Relaxed structures from a DFT study of C on Ge's site next to a vacancy of Ge in Ge (Fd-3m)

They can include metastable forms and reference structures, such as a clean host or a free molecule. Learned potentials proposed many of the starting structures, and made any amorphous part.

A periodic cell (CGe214, charge -3, net moment 1 μB), relaxed in HSE06:
215
Lattice="-16.9712 0.0001 0 -0.0001 16.9732 0 0 0 -16.9735" pbc="T T T"
Ge -4.835 6.456 -16.361
Ge -16.356 11.907 -16.361
Ge -16.272 0.706 -16.265
Ge -10.601 0.701 -16.266
Ge -4.943 0.709 -16.266
Ge -13.448 3.548 -16.261
Ge -7.761 3.553 -16.273
Ge -2.12 3.573 -16.268
Ge -10.606 6.372 -16.265
Ge -13.473 9.192 -16.268
Ge -7.761 9.192 -16.268
Ge -10.609 12.015 -16.266
Ge -13.453 14.834 -16.273
Ge -7.759 14.831 -16.262
Ge -2.12 14.834 -16.268
Ge -16.344 6.445 -16.218
Ge -4.789 11.862 -16.022
Ge -0.984 8.056 -15.178
Ge -12.023 2.123 -14.855
Ge -6.356 2.132 -14.853
Ge -0.715 2.136 -14.86
Ge -14.886 4.986 -14.878
Ge -9.154 4.989 -14.853
Ge -3.53 5.01 -14.857
Ge -12.036 7.787 -14.86
Ge -6.244 7.851 -14.896
Ge -14.909 10.603 -14.857
Ge -9.184 10.606 -14.854
Ge -0.779 13.317 -14.896
Ge -12.032 13.428 -14.853
Ge -14.888 16.227 -14.853
Ge -3.534 16.257 -14.854
Ge -6.337 13.41 -14.843
Ge -9.182 16.255 -14.849
C -3.847 10.919 -14.541
Ge -2.027 6.456 -13.553
Ge -16.356 9.099 -13.552
Ge -4.789 9.438 -13.598
Ge -2.366 11.862 -13.598
Ge -4.928 3.559 -13.459
Ge -7.701 6.434 -13.463
Ge -13.459 12 -13.459
Ge -16.334 14.774 -13.463
Ge -13.459 0.694 -13.447
Ge -7.776 0.716 -13.442
Ge -2.122 0.709 -13.445
Ge -16.273 3.558 -13.444
Ge -10.594 3.559 -13.447
Ge -13.458 6.374 -13.444
Ge -10.609 9.194 -13.445
Ge -7.782 12.031 -13.429
Ge -10.616 14.849 -13.442
Ge -4.959 14.854 -13.429
Ge -0.736 4.989 -12.057
Ge -14.889 7.808 -12.057
Ge -3.491 7.851 -12.143
Ge -0.779 10.563 -12.143
Ge -14.862 2.128 -12.035
Ge -9.192 2.133 -12.027
Ge -3.535 2.132 -12.031
Ge -12.028 4.963 -12.035
Ge -6.347 4.968 -12.04
Ge -9.177 7.784 -12.039
Ge -12.032 10.607 -12.031
Ge -6.337 10.617 -12.05
Ge -14.868 13.42 -12.04
Ge -9.204 13.441 -12.018
Ge -3.545 13.41 -12.05
Ge -12.033 16.265 -12.027
Ge -6.369 16.277 -12.018
Ge -0.712 16.25 -12.039
Ge -4.925 6.434 -10.686
Ge -16.334 11.997 -10.686
Ge -16.271 0.702 -10.621
Ge -10.61 0.71 -10.614
Ge -4.945 0.716 -10.611
Ge -13.438 3.539 -10.618
Ge -7.768 3.553 -10.619
Ge -2.115 3.553 -10.626
Ge -16.267 6.367 -10.629
Ge -10.602 6.372 -10.621
Ge -13.453 9.187 -10.626
Ge -7.759 9.197 -10.628
Ge -2.12 9.192 -10.626
Ge -10.616 12.018 -10.611
Ge -4.958 12.031 -10.605
Ge -13.453 14.841 -10.619
Ge -2.125 14.831 -10.628
Ge -7.781 14.853 -10.606
Ge -12.025 2.125 -9.197
Ge -6.36 2.133 -9.195
Ge -0.715 2.123 -9.205
Ge -14.856 4.957 -9.204
Ge -9.189 4.959 -9.198
Ge -3.535 4.989 -9.233
Ge -12.023 7.787 -9.205
Ge -6.348 7.784 -9.209
Ge -0.707 7.779 -9.203
Ge -14.888 10.607 -9.233
Ge -9.182 10.611 -9.205
Ge -3.534 10.606 -9.203
Ge -12.033 13.432 -9.195
Ge -6.369 13.441 -9.183
Ge -0.712 13.421 -9.209
Ge -14.858 16.262 -9.198
Ge -9.196 16.269 -9.191
Ge -3.539 16.255 -9.205
Ge -13.439 0.704 -7.782
Ge -7.773 0.71 -7.776
Ge -2.122 0.701 -7.786
Ge -16.267 3.535 -7.786
Ge -10.604 3.539 -7.782
Ge -4.94 3.559 -7.792
Ge -13.435 6.368 -7.786
Ge -7.766 6.372 -7.785
Ge -2.123 6.372 -7.781
Ge -16.272 9.195 -7.781
Ge -10.601 9.194 -7.785
Ge -4.943 9.194 -7.777
Ge -13.459 12.013 -7.792
Ge -7.776 12.018 -7.771
Ge -2.122 12.015 -7.777
Ge -16.271 14.839 -7.785
Ge -10.61 14.846 -7.776
Ge -4.945 14.849 -7.771
Ge -14.853 2.12 -6.366
Ge -9.189 2.125 -6.362
Ge -3.532 2.123 -6.363
Ge -12.02 4.954 -6.366
Ge -6.352 4.963 -6.358
Ge -0.708 4.951 -6.365
Ge -14.85 7.78 -6.365
Ge -9.182 7.787 -6.363
Ge -12.023 10.605 -6.363
Ge -6.356 10.607 -6.354
Ge -14.862 13.424 -6.358
Ge -9.192 13.432 -6.353
Ge -3.535 13.428 -6.354
Ge -12.025 16.262 -6.362
Ge -6.36 16.265 -6.353
Ge -0.715 16.255 -6.363
Ge -3.527 7.786 -6.35
Ge -0.715 10.6 -6.35
Ge -16.267 0.7 -4.951
Ge -10.6 6.368 -4.951
Ge -10.604 0.704 -4.947
Ge -4.94 0.694 -4.927
Ge -13.436 3.537 -4.95
Ge -7.769 3.539 -4.948
Ge -2.127 3.548 -4.938
Ge -16.273 6.373 -4.943
Ge -4.944 6.374 -4.928
Ge -13.448 9.199 -4.938
Ge -7.761 9.187 -4.933
Ge -2.12 9.192 -4.914
Ge -16.273 12.016 -4.928
Ge -10.594 12.013 -4.927
Ge -4.928 12 -4.927
Ge -13.438 14.842 -4.948
Ge -7.768 14.841 -4.933
Ge -2.115 14.834 -4.933
Ge -12.02 2.12 -3.533
Ge -6.352 2.128 -3.524
Ge -0.708 2.121 -3.535
Ge -14.851 4.952 -3.535
Ge -9.183 4.957 -3.53
Ge -3.509 4.986 -3.5
Ge -12.021 7.78 -3.535
Ge -6.33 7.808 -3.497
Ge -0.7 7.771 -3.498
Ge -14.886 10.581 -3.5
Ge -9.154 10.607 -3.498
Ge -3.531 10.603 -3.477
Ge -12.028 13.424 -3.524
Ge -6.347 13.42 -3.518
Ge -0.736 13.403 -3.497
Ge -3.535 16.227 -3.498
Ge -14.856 16.256 -3.53
Ge -9.189 16.262 -3.528
Ge -13.435 0.7 -2.119
Ge -7.766 0.701 -2.115
Ge -2.123 0.705 -2.114
Ge -16.273 3.543 -2.113
Ge -10.6 3.535 -2.119
Ge -4.944 3.558 -2.113
Ge -13.443 6.373 -2.113
Ge -7.758 6.367 -2.119
Ge -10.606 9.195 -2.114
Ge -13.458 12.016 -2.113
Ge -7.701 11.997 -2.052
Ge -16.267 14.831 -2.119
Ge -10.602 14.839 -2.115
Ge -4.925 14.774 -2.052
Ge -2.17 6.445 -2.042
Ge -4.835 9.099 -2.03
Ge -16.345 9.242 -2.041
Ge -2.027 11.907 -2.03
Ge -14.851 2.121 -0.707
Ge -9.182 2.123 -0.699
Ge -3.527 2.136 -0.7
Ge -12.021 4.951 -0.707
Ge -6.33 4.989 -0.678
Ge -0.7 4.989 -0.715
Ge -14.888 7.771 -0.715
Ge -9.184 7.779 -0.707
Ge -12.037 10.6 -0.7
Ge -14.889 13.403 -0.678
Ge -9.177 13.421 -0.702
Ge -12.023 16.255 -0.699
Ge -6.348 16.25 -0.702
Ge -0.707 16.257 -0.707
Ge -6.244 10.563 -0.635
Ge -3.491 13.317 -0.635
Ge -3.209 8.056 -0.431
Ge -0.984 10.281 -0.43

A periodic cell (CGe214, charge -1, net moment 1 μB), relaxed in HSE06:
215
Lattice="-16.9712 0.0001 0 -0.0001 16.9732 0 0 0 -16.9735" pbc="T T T"
Ge -16.354 11.958 -16.373
Ge -16.267 0.7 -16.268
Ge -10.604 0.712 -16.265
Ge -4.951 0.704 -16.261
Ge -2.122 3.542 -16.266
Ge -13.452 3.552 -16.277
Ge -7.759 3.557 -16.256
Ge -16.315 6.386 -16.317
Ge -10.606 6.375 -16.265
Ge -4.873 6.397 -16.255
Ge -13.469 9.189 -16.28
Ge -7.766 9.192 -16.257
Ge -10.611 12.012 -16.264
Ge -13.45 14.839 -16.275
Ge -7.768 14.84 -16.258
Ge -2.124 14.849 -16.264
Ge -4.797 11.897 -15.994
Ge -1.053 7.817 -15.234
Ge -12.032 2.133 -14.855
Ge -0.715 2.117 -14.858
Ge -14.889 4.978 -14.873
Ge -12.036 7.792 -14.866
Ge -6.263 7.869 -14.859
Ge -14.924 10.613 -14.908
Ge -0.792 13.333 -14.891
Ge -12.046 13.418 -14.858
Ge -14.887 16.226 -14.853
Ge -6.378 2.108 -14.846
Ge -3.566 4.914 -14.822
Ge -9.16 4.995 -14.848
Ge -9.187 10.611 -14.846
Ge -6.352 13.435 -14.823
Ge -9.202 16.252 -14.845
Ge -3.542 16.261 -14.846
C -3.854 10.931 -14.533
Ge -16.477 9.169 -13.662
Ge -4.805 9.463 -13.582
Ge -2.394 11.898 -13.591
Ge -13.462 0.698 -13.45
Ge -16.281 3.548 -13.452
Ge -13.469 6.384 -13.461
Ge -2.133 6.396 -13.514
Ge -13.481 11.995 -13.462
Ge -16.336 14.781 -13.462
Ge -7.803 0.708 -13.43
Ge -2.127 0.704 -13.436
Ge -4.969 3.503 -13.419
Ge -10.606 3.568 -13.446
Ge -7.714 6.43 -13.446
Ge -10.614 9.196 -13.444
Ge -7.791 12.04 -13.423
Ge -10.634 14.841 -13.441
Ge -4.973 14.876 -13.415
Ge -0.729 4.979 -12.058
Ge -14.973 7.807 -12.145
Ge -3.528 7.869 -12.125
Ge -0.834 10.587 -12.15
Ge -14.862 2.129 -12.035
Ge -9.206 2.14 -12.021
Ge -3.542 2.108 -12.01
Ge -12.041 4.972 -12.035
Ge -6.361 4.963 -12.027
Ge -9.185 7.79 -12.031
Ge -12.046 10.605 -12.04
Ge -6.352 10.634 -12.035
Ge -14.878 13.422 -12.043
Ge -9.217 13.443 -12.013
Ge -3.565 13.435 -12.036
Ge -0.715 16.25 -12.034
Ge -12.04 16.266 -12.028
Ge -6.386 16.285 -12.002
Ge -4.942 6.43 -10.673
Ge -13.505 9.189 -10.676
Ge -16.34 11.993 -10.696
Ge -16.275 0.705 -10.624
Ge -10.617 0.71 -10.613
Ge -4.957 0.708 -10.585
Ge -13.442 3.542 -10.621
Ge -7.781 3.553 -10.606
Ge -2.132 3.557 -10.628
Ge -16.283 6.381 -10.641
Ge -10.61 6.376 -10.621
Ge -7.765 9.202 -10.622
Ge -2.131 9.192 -10.621
Ge -10.629 12.016 -10.609
Ge -4.965 12.04 -10.596
Ge -13.458 14.842 -10.622
Ge -2.131 14.84 -10.619
Ge -7.791 14.85 -10.596
Ge -12.028 2.127 -9.199
Ge -6.366 2.14 -9.181
Ge -0.716 2.132 -9.212
Ge -14.857 4.967 -9.217
Ge -9.197 4.964 -9.19
Ge -3.54 4.994 -9.227
Ge -12.047 7.794 -9.229
Ge -6.356 7.79 -9.202
Ge -0.713 7.785 -9.202
Ge -14.898 10.607 -9.243
Ge -9.186 10.615 -9.201
Ge -3.542 10.611 -9.2
Ge -12.037 13.437 -9.197
Ge -6.375 13.443 -9.17
Ge -0.721 13.414 -9.217
Ge -14.861 16.264 -9.203
Ge -9.2 16.273 -9.187
Ge -3.543 16.252 -9.185
Ge -13.439 0.704 -7.788
Ge -7.774 0.71 -7.77
Ge -2.123 0.713 -7.783
Ge -16.267 3.545 -7.797
Ge -10.605 3.538 -7.782
Ge -4.941 3.568 -7.781
Ge -13.435 6.372 -7.795
Ge -7.767 6.376 -7.777
Ge -2.123 6.375 -7.781
Ge -16.272 9.196 -7.783
Ge -10.6 9.195 -7.787
Ge -4.944 9.196 -7.773
Ge -13.458 12.011 -7.802
Ge -7.779 12.016 -7.759
Ge -2.124 12.012 -7.776
Ge -16.272 14.833 -7.8
Ge -10.611 14.847 -7.776
Ge -4.947 14.841 -7.753
Ge -14.849 2.128 -6.38
Ge -9.188 2.127 -6.359
Ge -3.533 2.133 -6.354
Ge -12.014 4.96 -6.373
Ge -0.704 4.956 -6.369
Ge -14.844 7.784 -6.372
Ge -3.522 7.792 -6.351
Ge -12.017 10.609 -6.369
Ge -0.709 10.604 -6.352
Ge -14.857 13.428 -6.371
Ge -9.191 13.437 -6.35
Ge -12.022 16.266 -6.365
Ge -0.712 16.251 -6.378
Ge -6.352 4.972 -6.346
Ge -9.158 7.794 -6.34
Ge -6.347 10.605 -6.341
Ge -3.53 13.418 -6.341
Ge -6.359 16.266 -6.347
Ge -16.258 0.694 -4.975
Ge -13.425 3.536 -4.961
Ge -16.257 6.369 -4.953
Ge -10.592 6.372 -4.952
Ge -13.431 14.84 -4.956
Ge -10.599 0.704 -4.947
Ge -4.938 0.698 -4.925
Ge -7.766 3.542 -4.944
Ge -2.111 3.552 -4.934
Ge -4.927 6.384 -4.918
Ge -13.438 9.201 -4.949
Ge -7.711 9.189 -4.881
Ge -2.108 9.189 -4.918
Ge -16.266 12.024 -4.939
Ge -10.585 12.011 -4.929
Ge -4.926 11.995 -4.906
Ge -7.766 14.842 -4.929
Ge -2.113 14.84 -4.937
Ge -0.703 2.097 -3.554
Ge -12.007 2.128 -3.537
Ge -6.352 2.129 -3.524
Ge -14.84 4.944 -3.546
Ge -9.17 4.967 -3.529
Ge -3.515 4.978 -3.497
Ge -12.015 7.784 -3.542
Ge -0.665 7.787 -3.513
Ge -14.864 10.599 -3.523
Ge -9.145 10.607 -3.488
Ge -3.48 10.614 -3.463
Ge -12.016 13.428 -3.529
Ge -6.344 13.422 -3.509
Ge -0.71 13.427 -3.509
Ge -3.535 16.226 -3.499
Ge -14.84 16.267 -3.546
Ge -9.184 16.264 -3.526
Ge -6.242 7.807 -3.413
Ge -16.236 3.488 -2.15
Ge -13.412 0.694 -2.128
Ge -7.764 0.705 -2.111
Ge -2.12 0.7 -2.119
Ge -10.59 3.545 -2.119
Ge -4.936 3.548 -2.105
Ge -13.434 6.369 -2.129
Ge -7.746 6.381 -2.103
Ge -2.07 6.386 -2.071
Ge -10.604 9.196 -2.115
Ge -16.321 9.27 -2.065
Ge -13.448 12.024 -2.12
Ge -10.587 14.833 -2.115
Ge -4.925 14.781 -2.051
Ge -16.255 14.857 -2.131
Ge -7.691 11.993 -2.047
Ge -2.015 11.959 -2.034
Ge -4.726 9.17 -1.91
Ge -14.833 2.097 -0.712
Ge -9.175 2.132 -0.699
Ge -3.53 2.117 -0.7
Ge -0.669 4.892 -0.746
Ge -12.018 4.957 -0.711
Ge -6.329 4.979 -0.686
Ge -14.874 7.788 -0.75
Ge -9.185 7.785 -0.702
Ge -12.034 10.604 -0.706
Ge -14.878 13.426 -0.704
Ge -9.171 13.414 -0.694
Ge -6.353 16.25 -0.7
Ge -12.009 16.251 -0.703
Ge -0.706 16.26 -0.709
Ge -6.238 10.588 -0.581
Ge -3.497 13.333 -0.623
Ge -0.941 10.342 -0.476
Ge -3.153 7.818 -0.362

A periodic cell (CGe214), relaxed in HSE06:
215
Lattice="-16.9712 0.0001 0 -0.0001 16.9732 0 0 0 -16.9735" pbc="T T T"
Ge -16.254 0.707 -16.254
Ge -10.611 0.728 -16.271
Ge -4.946 0.717 -16.264
Ge -2.118 3.541 -16.254
Ge -7.786 3.558 -16.258
Ge -4.954 6.376 -16.253
Ge -13.436 9.204 -16.259
Ge -7.789 9.205 -16.258
Ge -10.588 12.043 -16.285
Ge -4.943 12.029 -16.286
Ge -13.428 14.84 -16.255
Ge -7.775 14.865 -16.28
Ge -2.104 14.852 -16.267
Ge -13.439 3.597 -16.21
Ge -16.251 6.383 -16.239
Ge -10.633 6.439 -16.187
Ge -2.093 9.204 -16.24
Ge -16.198 12.012 -16.2
Ge -6.362 2.141 -14.851
Ge -3.541 10.613 -14.859
Ge -6.341 13.459 -14.874
Ge -9.183 16.293 -14.867
Ge -3.517 16.278 -14.855
Ge -12.026 2.139 -14.842
Ge -0.69 2.137 -14.842
Ge -9.207 4.978 -14.839
Ge -3.53 4.963 -14.843
Ge -14.832 5.054 -14.752
Ge -6.379 7.791 -14.844
Ge -0.668 7.796 -14.806
Ge -14.75 10.603 -14.751
Ge -9.192 10.645 -14.848
Ge -11.991 13.431 -14.845
Ge -0.691 13.432 -14.847
Ge -14.839 16.256 -14.844
Ge -12.037 7.905 -14.738
Ge -7.754 12.048 -13.463
Ge -2.138 12.035 -13.45
Ge -10.588 14.87 -13.458
Ge -13.434 0.712 -13.434
Ge -7.782 0.731 -13.438
Ge -2.092 0.703 -13.429
Ge -16.248 3.564 -13.418
Ge -10.625 3.566 -13.428
Ge -4.96 3.562 -13.427
Ge -7.846 6.434 -13.422
Ge -2.112 6.381 -13.424
Ge -4.952 9.201 -13.439
Ge -16.198 14.785 -13.427
Ge -4.943 14.871 -13.444
Ge -13.453 6.545 -13.256
Ge -16.207 9.204 -13.349
Ge -10.736 9.476 -13.299
Ge -13.161 11.883 -13.298
C -11.7 10.928 -12.342
Ge -9.192 13.433 -12.06
Ge -14.842 2.13 -12.015
Ge -9.208 2.14 -12.021
Ge -3.526 2.132 -12.023
Ge -12.031 4.993 -11.999
Ge -6.403 4.991 -12.025
Ge -0.688 4.981 -12.01
Ge -3.54 7.788 -12.018
Ge -9.286 7.886 -12.01
Ge -6.368 10.618 -12.032
Ge -0.727 10.625 -12.04
Ge -14.751 13.337 -12.018
Ge -3.541 13.444 -12.028
Ge -0.664 16.231 -12.028
Ge -12.018 16.262 -12.032
Ge -6.373 16.272 -12.033
Ge -14.776 8.057 -11.666
Ge -10.736 11.884 -10.891
Ge -16.258 0.704 -10.61
Ge -10.615 0.709 -10.614
Ge -4.945 0.704 -10.612
Ge -2.11 3.55 -10.598
Ge -13.442 3.556 -10.598
Ge -7.795 3.554 -10.61
Ge -16.252 6.409 -10.565
Ge -10.656 6.429 -10.581
Ge -4.957 6.368 -10.609
Ge -7.776 9.198 -10.613
Ge -2.116 9.191 -10.606
Ge -16.207 11.934 -10.619
Ge -4.952 12.024 -10.615
Ge -13.436 14.844 -10.619
Ge -7.789 14.843 -10.619
Ge -2.093 14.825 -10.619
Ge -14.776 10.251 -9.472
Ge -12.187 7.861 -9.276
Ge -9.286 10.595 -9.301
Ge -12.037 13.323 -9.319
Ge -12.028 2.126 -9.199
Ge -6.381 2.114 -9.2
Ge -0.71 2.11 -9.193
Ge -14.871 4.945 -9.169
Ge -3.56 4.936 -9.192
Ge -9.211 4.98 -9.194
Ge -0.761 7.743 -9.158
Ge -6.367 7.781 -9.196
Ge -3.54 10.603 -9.203
Ge -6.379 13.429 -9.206
Ge -0.668 13.391 -9.211
Ge -9.212 16.246 -9.209
Ge -3.525 16.244 -9.204
Ge -14.846 16.259 -9.201
Ge -13.453 11.841 -7.96
Ge -10.633 14.772 -7.854
Ge -13.437 0.701 -7.786
Ge -7.797 0.691 -7.789
Ge -2.121 0.689 -7.782
Ge -16.276 3.52 -7.767
Ge -10.614 3.544 -7.788
Ge -4.966 3.518 -7.777
Ge -2.167 6.339 -7.753
Ge -13.445 6.371 -7.786
Ge -7.779 6.365 -7.78
Ge -16.252 9.151 -7.823
Ge -10.656 9.166 -7.844
Ge -4.957 9.195 -7.783
Ge -7.846 12.007 -7.849
Ge -2.112 12.009 -7.796
Ge -16.251 14.824 -7.798
Ge -4.954 14.838 -7.791
Ge -14.832 13.337 -6.469
Ge -14.85 2.109 -6.359
Ge -9.202 2.119 -6.374
Ge -3.536 2.11 -6.365
Ge -6.37 4.944 -6.359
Ge -0.719 4.939 -6.354
Ge -12.023 4.952 -6.366
Ge -14.871 7.754 -6.36
Ge -9.211 7.779 -6.394
Ge -3.56 7.777 -6.35
Ge -12.031 10.584 -6.408
Ge -6.403 10.61 -6.406
Ge -0.688 10.595 -6.396
Ge -9.207 13.424 -6.392
Ge -3.531 13.428 -6.378
Ge -12.023 16.221 -6.413
Ge -0.697 16.245 -6.371
Ge -6.366 16.261 -6.377
Ge -10.62 0.689 -4.975
Ge -4.955 0.701 -4.954
Ge -10.614 6.373 -4.959
Ge -13.442 9.183 -4.971
Ge -7.795 9.195 -4.969
Ge -2.11 9.183 -4.965
Ge -16.248 12.003 -4.979
Ge -10.625 12.013 -4.98
Ge -4.96 12.012 -4.977
Ge -13.439 14.795 -5.011
Ge -7.786 14.843 -4.973
Ge -2.118 14.839 -4.956
Ge -16.262 0.69 -4.948
Ge -13.441 3.534 -4.948
Ge -7.792 3.534 -4.948
Ge -2.127 3.525 -4.94
Ge -16.276 6.352 -4.934
Ge -4.966 6.362 -4.932
Ge -9.208 10.606 -3.555
Ge -12.026 13.427 -3.554
Ge -6.362 13.436 -3.556
Ge -0.69 13.427 -3.551
Ge -14.839 16.234 -3.557
Ge -9.193 16.268 -3.554
Ge -12.02 2.119 -3.533
Ge -6.365 2.124 -3.538
Ge -0.702 2.114 -3.529
Ge -14.85 4.945 -3.524
Ge -9.202 4.959 -3.534
Ge -3.536 4.95 -3.525
Ge -12.028 7.784 -3.54
Ge -6.381 7.785 -3.528
Ge -0.71 7.778 -3.525
Ge -14.842 10.6 -3.544
Ge -3.526 10.608 -3.546
Ge -3.532 16.263 -3.542
Ge -13.437 0.702 -2.116
Ge -7.783 0.713 -2.128
Ge -2.12 0.704 -2.119
Ge -16.262 3.533 -2.105
Ge -4.955 3.54 -2.115
Ge -10.62 3.561 -2.104
Ge -13.437 6.372 -2.116
Ge -7.797 6.375 -2.106
Ge -2.121 6.367 -2.103
Ge -16.258 9.196 -2.119
Ge -10.615 9.199 -2.124
Ge -4.945 9.197 -2.119
Ge -13.434 12.019 -2.126
Ge -7.782 12.024 -2.146
Ge -2.092 12.014 -2.118
Ge -16.254 14.839 -2.122
Ge -4.946 14.849 -2.131
Ge -10.611 14.857 -2.142
Ge -14.839 2.142 -0.675
Ge -9.193 2.139 -0.709
Ge -3.532 2.127 -0.704
Ge -12.023 4.998 -0.662
Ge -6.366 4.962 -0.702
Ge -0.697 4.957 -0.686
Ge -14.846 7.786 -0.7
Ge -9.212 7.794 -0.688
Ge -3.525 7.789 -0.686
Ge -12.018 10.617 -0.703
Ge -6.373 10.618 -0.714
Ge -0.664 10.613 -0.672
Ge -14.839 13.429 -0.697
Ge -3.517 13.44 -0.72
Ge -9.183 13.452 -0.734
Ge -12.014 16.261 -0.703
Ge -6.357 16.275 -0.717
Ge -0.695 16.269 -0.711
